Relaxed structures: P63/m Ti3Se4(10-10) on Cm ScAl3N4(010) [wurtzite (11-20)]

3 cells of Ti3Se4(10-10) on 2 of ScAl3N4(010), with [1-210] along [101]; the film is strained by +4.5% and +2.6% in the plane and −2.3% along its normal. The learned potential PET-MAD placed the film on the substrate, for up to three pairs of terminations. DFT then relaxed up to 6 Å on each side of the interface, with the rest of the substrate held and the rest of the film rigid, and the same atoms of each slab alone.

The interface (72 Al, 96 N, 24 Sc, 48 Se and 36 Ti atoms), relaxed in r2SCAN+rVV10:
276
Lattice="0.0003 10.1111 0 -11.1839 0 0 0 0 48" pbc="T T F"
Sc -8.468 4.989 6.731
Sc -2.876 4.989 6.731
N -6.631 9.406 6.812
N -1.039 9.406 6.812
N -6.542 4.471 7.014
N -0.95 4.471 7.014
N -8.326 1.934 7.097
N -2.735 1.934 7.097
N -8.405 6.927 7.092
N -2.813 6.927 7.092
Al -8.17 0.13 7.181
Al -2.578 0.13 7.181
Al -6.777 7.66 7.215
Al -1.185 7.66 7.215
Al -6.7 2.709 7.308
Al -1.108 2.709 7.308
N -9.457 4.414 8.425
N -3.865 4.414 8.425
Sc -11.158 10.06 8.407
Sc -5.566 10.06 8.407
Al -5.61 5.096 8.504
Al -0.018 5.096 8.504
Al -9.315 7.601 8.547
Al -3.723 7.601 8.547
N -9.179 9.515 8.545
N -3.587 9.515 8.545
N -11.178 2.033 8.602
N -5.586 2.033 8.602
Al -9.355 2.548 8.552
Al -3.763 2.548 8.552
N -11.182 7.06 8.559
N -5.59 7.06 8.559
N -6.408 4.523 10.148
N -0.816 4.523 10.148
Sc -8.412 5.04 10.083
Sc -2.819 5.04 10.083
N -6.603 9.48 10.084
N -1.011 9.48 10.084
Al -8.343 0.035 10.151
Al -2.751 0.035 10.151
N -8.364 2.008 10.156
N -2.772 2.008 10.156
Al -6.498 2.615 10.193
Al -0.906 2.615 10.193
N -8.4 7.117 10.171
N -2.808 7.117 10.171
Al -6.548 7.603 10.177
Al -0.956 7.603 10.177
N -11.182 2.079 11.737
N -5.59 2.079 11.737
Al -9.321 2.544 11.737
Al -3.729 2.544 11.737
N -9.426 4.414 11.737
N -3.834 4.414 11.737
Al -11.147 5.108 11.737
Al -5.555 5.108 11.737
N -11.145 7.068 11.737
N -5.553 7.068 11.737
Al -9.277 7.681 11.737
Al -3.685 7.681 11.737
N -9.186 9.583 11.737
N -3.594 9.583 11.737
Sc -11.182 10.11 11.737
Sc -5.59 10.11 11.737
Al -8.351 0.052 13.338
Al -2.759 0.052 13.338
N -8.349 2.012 13.338
N -2.757 2.012 13.338
Al -6.482 2.625 13.338
Al -0.89 2.625 13.338
N -6.39 4.527 13.338
N -0.798 4.527 13.338
Sc -8.386 5.054 13.338
Sc -2.795 5.054 13.338
N -8.385 7.134 13.338
N -2.793 7.134 13.338
Al -6.525 7.6 13.338
Al -0.933 7.6 13.338
N -6.63 9.47 13.338
N -1.038 9.47 13.338
N -11.182 2.079 14.939
N -5.59 2.079 14.939
Al -9.321 2.544 14.939
Al -3.729 2.544 14.939
N -9.426 4.414 14.939
N -3.834 4.414 14.939
Al -11.147 5.108 14.939
Al -5.555 5.108 14.939
N -11.145 7.068 14.939
N -5.553 7.068 14.939
Al -9.277 7.681 14.939
Al -3.685 7.681 14.939
N -9.186 9.583 14.939
N -3.594 9.583 14.939
Sc -11.182 10.11 14.939
Sc -5.59 10.11 14.939
Al -8.351 0.052 16.539
Al -2.759 0.052 16.539
N -8.349 2.012 16.539
N -2.757 2.012 16.539
Al -6.482 2.625 16.539
Al -0.89 2.625 16.539
N -6.39 4.527 16.539
N -0.798 4.527 16.539
Sc -8.386 5.054 16.539
Sc -2.795 5.054 16.539
N -8.385 7.134 16.539
N -2.793 7.134 16.539
Al -6.525 7.6 16.539
Al -0.933 7.6 16.539
N -6.63 9.47 16.539
N -1.038 9.47 16.539
N -11.182 2.079 18.14
N -5.59 2.079 18.14
Al -9.321 2.544 18.14
Al -3.729 2.544 18.14
N -9.426 4.414 18.14
N -3.834 4.414 18.14
Al -11.147 5.108 18.14
Al -5.555 5.108 18.14
N -11.145 7.068 18.14
N -5.553 7.068 18.14
Al -9.277 7.681 18.14
Al -3.685 7.681 18.14
N -9.186 9.583 18.14
N -3.594 9.583 18.14
Sc -11.182 10.11 18.14
Sc -5.59 10.11 18.14
Al -8.344 0.057 19.718
Al -2.755 0.06 19.73
N -8.356 2.025 19.707
N -2.772 2.032 19.746
Al -6.479 2.605 19.734
Al -0.903 2.61 19.734
N -0.813 4.519 19.737
N -8.374 7.097 19.703
N -2.788 7.097 19.71
Al -6.531 7.612 19.728
Al -0.943 7.616 19.725
N -6.381 4.514 19.764
Sc -8.386 5.025 19.767
Sc -2.812 5.019 19.786
N -6.606 9.491 19.781
N -1.021 9.495 19.777
N -9.213 9.537 21.243
N -5.588 2.026 21.322
N -0.04 2.045 21.331
Al -3.759 2.545 21.335
Al -9.382 2.557 21.25
Al -0.001 5.12 21.339
N -11.181 7.087 21.32
N -5.574 7.079 21.325
Al -9.3 7.645 21.251
Al -3.694 7.655 21.267
N -3.601 9.554 21.277
N -9.446 4.433 21.393
Al -5.572 5.117 21.374
N -3.838 4.425 21.453
Sc -5.596 10.041 21.463
Sc -0.022 10.062 21.462
N -8.346 1.943 22.718
Al -8.41 0 22.845
Al -2.845 0.038 22.921
Al -6.547 2.569 22.854
Al -0.941 2.586 22.941
N -0.891 4.498 22.927
N -8.406 7.064 22.868
N -2.815 7.068 22.887
Al -1.002 7.621 22.949
N -2.836 1.993 22.953
N -6.416 4.462 22.989
Al -6.576 7.557 22.953
Sc -8.438 4.991 23.096
Sc -2.855 4.99 23.136
N -6.712 9.431 23.081
N -1.136 9.492 23.096
Al -9.546 7.801 24.12
Al -3.973 7.797 24.13
Al -9.311 2.374 24.219
N -9.467 9.586 24.248
N -3.97 9.581 24.267
Al -3.987 2.321 24.438
Al -11.094 5.2 24.377
N -5.521 6.908 24.384
N -11.143 7.006 24.374
N -11.167 2.017 24.454
N -5.852 2.027 24.517
Al -5.515 5.094 24.542
N -9.568 4.224 24.591
N -3.853 4.195 24.835
Sc -5.845 10.021 24.832
Sc -0.112 10.08 24.82
Ti -7.121 2.71 26.02
Ti -10.641 2.955 26.161
Se -3.305 1.394 26.69
Ti -3.413 3.904 26.676
Se -7.085 0.552 27.158
Se -10.791 0.722 27.316
Se -1.134 4.519 27.336
Se -5.648 4.444 27.436
Se -8.846 4.112 27.583
Ti -5.31 1.995 28.374
Ti -1.423 2.084 28.383
Ti -8.834 1.81 28.596
Se -5.146 9.841 29.786
Se -1.529 9.861 29.78
Se -8.904 9.716 29.888
Se -3.35 2.797 29.98
Se -7.035 2.749 30.123
Se -10.786 2.768 30.094
Se -10.765 6.435 30.114
Se -3.342 6.425 30.097
Se -7.079 6.451 30.124
Ti -8.9 4.625 30.215
Ti -5.255 4.651 30.203
Ti -1.441 4.66 30.193
Ti -10.856 8.874 31.293
Ti -6.988 8.862 31.313
Ti -3.331 8.888 31.307
Ti -8.936 1.582 31.543
Ti -5.176 1.606 31.531
Ti -1.466 1.608 31.528
Ti -10.786 5.844 32.607
Ti -7.058 5.844 32.607
Ti -3.33 5.844 32.607
Se -8.922 4.035 32.682
Se -5.194 4.035 32.682
Se -1.466 4.035 32.682
Se -8.921 7.728 32.76
Se -5.193 7.728 32.76
Se -1.465 7.728 32.76
Se -10.785 0.662 33.028
Se -7.057 0.662 33.028
Se -3.329 0.662 33.028
Ti -10.785 8.515 34.421
Ti -7.057 8.515 34.421
Ti -3.329 8.515 34.421
Se -10.785 6.074 35.212
Se -7.057 6.074 35.212
Se -3.329 6.074 35.212
Se -8.921 9.442 35.939
Se -5.193 9.442 35.939
Se -1.465 9.442 35.939
Ti -8.921 7.001 36.73
Ti -5.194 7.001 36.73
Ti -1.466 7.001 36.73
Se -8.924 4.773 38.206
Se -5.196 4.773 38.206
Se -1.468 4.773 38.206
Se -10.788 1.499 38.258
Se -7.06 1.499 38.258
Se -3.332 1.499 38.258
Se -10.787 7.874 38.37
Se -7.059 7.874 38.37
Se -3.331 7.874 38.37
Ti -8.921 9.781 38.482
Ti -5.193 9.781 38.482
Ti -1.465 9.781 38.482
Ti -10.788 3.833 39.753
Ti -7.06 3.833 39.753
Ti -3.332 3.833 39.753
Ti -8.923 6.747 39.84
Ti -5.195 6.747 39.84
Ti -1.467 6.747 39.84
Ti -10.787 0.945 40.634
Ti -7.059 0.945 40.634
Ti -3.331 0.945 40.634
Se -8.924 9.262 40.988
Se -5.196 9.262 40.988
Se -1.468 9.262 40.988
Se -8.922 2.676 41.259
Se -5.194 2.676 41.259
Se -1.466 2.676 41.259
Se -10.785 5.825 41.329
Se -7.057 5.825 41.329
Se -3.329 5.825 41.329

The strained slab of P63/m Ti3Se4(10-10) alone (48 Se and 36 Ti atoms), relaxed in r2SCAN+rVV10:
84
Lattice="0.0003 10.1111 0 -11.1839 0 0 0 0 28" pbc="T T F"
Ti -6.713 3.196 6.471
Ti -3.705 3.195 6.472
Se -7.047 0.862 6.875
Se -3.371 0.861 6.875
Se -10.802 1.337 6.98
Se -8.549 4.484 7.621
Se -1.87 4.484 7.621
Ti -10.801 3.594 7.821
Se -5.209 4.537 7.836
Ti -5.208 1.991 8.43
Ti -8.707 1.932 8.471
Ti -1.713 1.932 8.471
Se -8.924 9.829 9.886
Se -5.209 9.828 9.928
Se -1.494 9.829 9.886
Se -10.802 2.775 10.162
Se -7.037 2.757 10.207
Se -3.383 2.758 10.208
Se -10.802 6.429 10.24
Ti -1.518 4.65 10.321
Ti -8.901 4.651 10.321
Se -7.065 6.469 10.281
Se -3.354 6.468 10.281
Ti -5.21 4.686 10.386
Ti -10.801 8.913 11.407
Ti -7.081 8.906 11.424
Ti -3.338 8.905 11.424
Ti -8.93 1.601 11.651
Ti -5.21 1.602 11.681
Ti -1.49 1.601 11.651
Ti -10.803 5.856 12.74
Ti -7.075 5.856 12.74
Ti -3.347 5.856 12.74
Se -8.939 4.046 12.815
Se -5.211 4.046 12.815
Se -1.483 4.046 12.815
Se -8.937 7.74 12.894
Se -5.209 7.74 12.894
Se -1.481 7.74 12.894
Se -10.802 0.674 13.161
Se -7.074 0.674 13.161
Se -3.346 0.674 13.161
Ti -10.801 8.527 14.554
Ti -7.073 8.527 14.554
Ti -3.345 8.527 14.554
Se -10.802 6.086 15.345
Se -7.074 6.086 15.345
Se -3.346 6.086 15.345
Se -8.938 9.454 16.072
Se -5.21 9.454 16.072
Se -1.481 9.454 16.072
Ti -8.938 7.013 16.863
Ti -5.21 7.013 16.863
Ti -1.482 7.013 16.863
Se -8.94 4.785 18.339
Se -5.212 4.785 18.339
Se -1.484 4.785 18.339
Se -10.804 1.511 18.391
Se -7.076 1.511 18.391
Se -3.348 1.511 18.391
Se -10.803 7.886 18.503
Se -7.075 7.886 18.503
Se -3.347 7.886 18.503
Ti -8.937 9.793 18.616
Ti -5.209 9.793 18.616
Ti -1.481 9.793 18.616
Ti -10.804 3.845 19.886
Ti -7.076 3.845 19.886
Ti -3.348 3.845 19.886
Ti -8.94 6.759 19.973
Ti -5.212 6.759 19.973
Ti -1.484 6.759 19.973
Ti -10.803 0.957 20.767
Ti -7.075 0.957 20.767
Ti -3.347 0.957 20.767
Se -8.94 9.273 21.121
Se -5.212 9.273 21.121
Se -1.484 9.273 21.121
Se -8.938 2.688 21.392
Se -5.21 2.688 21.392
Se -1.482 2.688 21.392
Se -10.802 5.836 21.462
Se -7.074 5.836 21.462
Se -3.345 5.836 21.462

The interface (72 Al, 96 N, 24 Sc, 48 Se and 36 Ti atoms), relaxed in r2SCAN+rVV10:
276
Lattice="0.0003 10.1111 0 -11.1839 0 0 0 0 48" pbc="T T F"
Sc -8.468 4.989 6.603
Sc -2.876 4.989 6.603
N -6.631 9.406 6.684
N -1.039 9.406 6.684
N -6.542 4.471 6.887
N -0.95 4.471 6.887
N -8.326 1.934 6.969
N -2.735 1.934 6.969
N -8.405 6.927 6.964
N -2.813 6.927 6.964
Al -8.17 0.13 7.053
Al -2.578 0.13 7.053
Al -6.777 7.66 7.088
Al -1.185 7.66 7.088
Al -6.7 2.709 7.181
Al -1.108 2.709 7.181
N -9.457 4.414 8.298
N -3.865 4.414 8.298
Sc -11.158 10.06 8.279
Sc -5.566 10.06 8.279
Al -9.355 2.548 8.424
Al -3.763 2.548 8.424
Al -5.61 5.096 8.376
Al -0.018 5.096 8.376
N -11.182 7.06 8.432
N -5.59 7.06 8.432
Al -9.315 7.601 8.42
Al -3.723 7.601 8.42
N -9.179 9.515 8.417
N -3.587 9.515 8.417
N -11.178 2.033 8.475
N -5.586 2.033 8.475
Al -8.343 0.035 10.024
Al -2.751 0.035 10.024
N -8.364 2.008 10.028
N -2.772 2.008 10.028
N -6.408 4.523 10.021
N -0.816 4.523 10.021
Sc -8.412 5.04 9.956
Sc -2.819 5.04 9.956
N -8.4 7.117 10.043
N -2.808 7.117 10.043
Al -6.548 7.603 10.049
Al -0.956 7.603 10.049
N -6.603 9.48 9.956
N -1.011 9.48 9.956
Al -6.498 2.615 10.065
Al -0.906 2.615 10.065
N -11.182 2.079 11.61
N -5.59 2.079 11.61
Al -9.321 2.544 11.61
Al -3.729 2.544 11.61
N -9.426 4.414 11.61
N -3.834 4.414 11.61
Al -11.147 5.108 11.61
Al -5.555 5.108 11.61
N -11.145 7.068 11.61
N -5.553 7.068 11.61
Al -9.277 7.681 11.61
Al -3.685 7.681 11.61
N -9.186 9.583 11.61
N -3.594 9.583 11.61
Sc -11.182 10.11 11.61
Sc -5.59 10.11 11.61
Al -8.351 0.052 13.21
Al -2.759 0.052 13.21
N -8.349 2.012 13.21
N -2.757 2.012 13.21
Al -6.482 2.625 13.21
Al -0.89 2.625 13.21
N -6.39 4.527 13.21
N -0.798 4.527 13.21
Sc -8.386 5.054 13.21
Sc -2.795 5.054 13.21
N -8.385 7.134 13.21
N -2.793 7.134 13.21
Al -6.525 7.6 13.21
Al -0.933 7.6 13.21
N -6.63 9.47 13.21
N -1.038 9.47 13.21
N -11.182 2.079 14.811
N -5.59 2.079 14.811
Al -9.321 2.544 14.811
Al -3.729 2.544 14.811
N -9.426 4.414 14.811
N -3.834 4.414 14.811
Al -11.147 5.108 14.811
Al -5.555 5.108 14.811
N -11.145 7.068 14.811
N -5.553 7.068 14.811
Al -9.277 7.681 14.811
Al -3.685 7.681 14.811
N -9.186 9.583 14.811
N -3.594 9.583 14.811
Sc -11.182 10.11 14.811
Sc -5.59 10.11 14.811
Al -8.351 0.052 16.412
Al -2.759 0.052 16.412
N -8.349 2.012 16.412
N -2.757 2.012 16.412
Al -6.482 2.625 16.412
Al -0.89 2.625 16.412
N -6.39 4.527 16.412
N -0.798 4.527 16.412
Sc -8.386 5.054 16.412
Sc -2.795 5.054 16.412
N -8.385 7.134 16.412
N -2.793 7.134 16.412
Al -6.525 7.6 16.412
Al -0.933 7.6 16.412
N -6.63 9.47 16.412
N -1.038 9.47 16.412
N -11.182 2.079 18.012
N -5.59 2.079 18.012
Al -9.321 2.544 18.012
Al -3.729 2.544 18.012
N -9.426 4.414 18.012
N -3.834 4.414 18.012
Al -11.147 5.108 18.012
Al -5.555 5.108 18.012
N -11.145 7.068 18.012
N -5.553 7.068 18.012
Al -9.277 7.681 18.012
Al -3.685 7.681 18.012
N -9.186 9.583 18.012
N -3.594 9.583 18.012
Sc -11.182 10.11 18.012
Sc -5.59 10.11 18.012
Al -8.334 0.053 19.577
Al -2.758 0.064 19.586
N -8.375 2.035 19.615
N -2.769 2.041 19.608
Al -6.491 2.612 19.588
Al -0.899 2.617 19.606
N -6.405 4.516 19.626
N -0.81 4.519 19.617
N -8.371 7.071 19.575
N -2.785 7.09 19.581
Al -6.53 7.607 19.596
Al -0.946 7.614 19.575
Sc -8.406 5.003 19.676
Sc -2.821 5.018 19.677
N -6.599 9.496 19.667
N -1.02 9.501 19.651
N -11.165 7.066 21.132
Al -9.29 7.592 21.136
Al -3.709 7.634 21.149
N -9.206 9.484 21.081
N -3.618 9.537 21.105
N -5.612 2.062 21.151
N -0.023 2.073 21.216
Al -9.373 2.567 21.199
Al -3.775 2.571 21.177
Al -0.017 5.114 21.227
N -5.578 7.039 21.152
Al -5.617 5.101 21.258
Sc -11.17 10.097 21.297
N -9.441 4.446 21.381
N -3.866 4.446 21.364
Sc -5.584 10.079 21.359
Al -8.327 10.037 22.598
Al -2.829 0.06 22.68
N -8.389 1.893 22.691
N -2.775 1.988 22.722
Al -6.581 2.562 22.724
Al -0.974 7.641 22.685
Al -0.94 2.61 22.81
N -0.955 4.534 22.807
N -8.389 7.045 22.804
N -2.765 7.116 22.754
Al -6.507 7.487 22.799
N -6.525 4.462 22.898
N -6.69 9.336 22.936
N -1.125 9.504 22.886
Sc -8.553 4.952 23.148
Sc -2.933 5.037 23.072
Al -9.456 7.923 24.046
N -5.743 1.829 24.121
Al -3.991 2.186 24.133
N -5.302 6.824 24.068
N -11.073 7.153 24.089
Al -3.823 7.881 24.121
N -3.888 9.729 24.096
N -9.504 9.771 24.058
Al -9.431 1.541 24.175
Al -0.152 5.389 24.283
N -0.06 1.895 24.367
Al -5.474 5.049 24.379
N -9.948 4.207 24.68
Sc -0.381 9.915 24.7
Sc -5.8 10.054 24.673
N -3.886 3.974 24.773
Ti -10.807 3.168 25.876
Se -1.326 5.149 26.463
Ti -3.496 3.644 26.673
Se -3.326 8.214 26.666
Se -7.099 8.42 26.688
Se -8.821 1.675 26.753
Se -10.77 8.399 26.836
Se -1.726 1.589 26.916
Se -8.763 5.427 26.869
Se -5.425 5.352 26.903
Se -5.258 1.699 27.084
Ti -7.075 3.514 27.414
Ti -5.188 9.329 28.207
Ti -1.576 9.317 28.208
Ti -10.639 6.364 28.309
Ti -8.895 9.335 28.254
Ti -3.438 6.403 28.356
Ti -7.099 6.486 28.459
Se -10.816 3.923 29.292
Ti -1.499 2.212 29.412
Ti -8.894 2.261 29.422
Se -3.328 4.007 29.379
Ti -5.259 2.292 29.521
Se -10.813 0.382 29.6
Se -7.079 0.367 29.643
Se -3.368 0.356 29.643
Se -7.093 4.107 29.803
Se -1.484 7.285 29.792
Se -8.971 7.373 29.938
Se -5.178 7.377 29.905
Ti -8.947 9.642 31.268
Ti -5.219 9.642 31.268
Ti -1.491 9.642 31.268
Se -8.947 1.971 32.059
Se -5.219 1.971 32.059
Se -1.491 1.971 32.059
Se -10.811 8.714 32.786
Se -7.083 8.714 32.786
Se -3.355 8.714 32.786
Ti -10.812 1.045 33.577
Ti -7.083 1.045 33.577
Ti -3.356 1.045 33.577
Se -10.811 3.301 34.968
Se -7.083 3.301 34.968
Se -3.355 3.301 34.968
Se -8.947 0.255 35.236
Se -5.219 0.255 35.236
Se -1.491 0.255 35.236
Se -8.948 6.673 35.316
Se -5.22 6.673 35.316
Se -1.492 6.673 35.316
Ti -10.811 8.484 35.391
Ti -7.083 8.484 35.391
Ti -3.355 8.484 35.391
Ti -8.947 4.231 36.497
Ti -5.219 4.231 36.497
Ti -1.491 4.231 36.497
Ti -10.812 1.429 36.7
Ti -7.084 1.429 36.7
Ti -3.356 1.429 36.7
Ti -8.947 7.291 37.765
Ti -5.218 7.291 37.765
Ti -1.49 7.291 37.765
Se -10.812 5.4 37.941
Se -7.083 5.4 37.941
Se -3.356 5.4 37.941
Se -10.812 9.089 37.862
Se -7.084 9.089 37.862
Se -3.356 9.089 37.862
Se -8.949 2.35 38.214
Se -5.221 2.35 38.214
Se -1.493 2.35 38.214
Ti -8.945 4.586 39.651
Ti -5.217 4.586 39.651
Ti -1.489 4.586 39.651
Se -8.944 7.117 40.439
Se -5.216 7.117 40.439
Se -1.488 7.117 40.439
Se -10.813 3.517 41.165
Se -7.085 3.517 41.165
Se -3.357 3.517 41.165
Ti -10.805 5.857 41.436
Ti -7.077 5.857 41.436
Ti -3.349 5.857 41.436

The strained slab of P63/m Ti3Se4(10-10) alone (48 Se and 36 Ti atoms), relaxed in r2SCAN+rVV10:
84
Lattice="0.0003 10.1111 0 -11.1839 0 0 0 0 28" pbc="T T F"
Se -10.819 8.493 6.639
Se -7.092 8.493 6.639
Se -3.364 8.493 6.639
Se -8.956 5.362 6.661
Se -5.228 5.362 6.661
Se -1.5 5.362 6.661
Se -8.956 1.813 6.943
Se -5.228 1.813 6.943
Se -1.5 1.813 6.943
Ti -10.82 3.635 7.233
Ti -7.092 3.635 7.233
Ti -3.364 3.635 7.233
Ti -8.956 9.448 8.092
Ti -5.228 9.448 8.092
Ti -1.499 9.448 8.092
Ti -10.82 6.468 8.222
Ti -7.092 6.468 8.222
Ti -3.364 6.468 8.222
Ti -8.956 2.355 9.443
Ti -5.228 2.355 9.443
Ti -1.5 2.355 9.443
Se -10.82 0.447 9.58
Se -7.092 0.447 9.58
Se -3.364 0.447 9.58
Se -10.82 4.179 9.639
Se -7.092 4.179 9.639
Se -3.364 4.179 9.639
Se -8.956 7.451 9.736
Se -5.228 7.451 9.737
Se -1.5 7.451 9.737
Ti -8.956 9.675 11.218
Ti -5.228 9.675 11.218
Ti -1.5 9.675 11.218
Se -8.956 2.004 12.009
Se -5.228 2.004 12.009
Se -1.5 2.004 12.009
Se -10.82 8.748 12.736
Se -7.092 8.748 12.736
Se -3.364 8.748 12.736
Ti -10.82 1.078 13.527
Ti -7.093 1.078 13.527
Ti -3.365 1.078 13.527
Se -10.82 3.334 14.918
Se -7.092 3.334 14.918
Se -3.364 3.334 14.918
Se -8.956 0.288 15.185
Se -5.228 0.288 15.185
Se -1.5 0.288 15.185
Se -8.957 6.707 15.265
Se -5.229 6.707 15.265
Se -1.501 6.707 15.265
Ti -10.82 8.517 15.34
Ti -7.092 8.517 15.34
Ti -3.364 8.517 15.34
Ti -8.956 4.264 16.447
Ti -5.228 4.264 16.447
Ti -1.5 4.264 16.447
Ti -10.821 1.463 16.65
Ti -7.093 1.463 16.65
Ti -3.365 1.463 16.65
Ti -8.956 7.324 17.715
Ti -5.228 7.324 17.715
Ti -1.499 7.324 17.715
Se -10.821 9.122 17.811
Se -7.093 9.122 17.811
Se -3.365 9.122 17.811
Se -10.82 5.434 17.89
Se -7.093 5.434 17.89
Se -3.365 5.434 17.89
Se -8.958 2.383 18.163
Se -5.23 2.383 18.163
Se -1.502 2.383 18.163
Ti -8.954 4.62 19.601
Ti -5.226 4.62 19.601
Ti -1.498 4.62 19.601
Se -8.953 7.151 20.388
Se -5.225 7.151 20.388
Se -1.497 7.151 20.388
Se -10.822 3.551 21.115
Se -7.094 3.551 21.115
Se -3.366 3.551 21.115
Ti -10.814 5.89 21.386
Ti -7.086 5.89 21.386
Ti -3.358 5.89 21.386
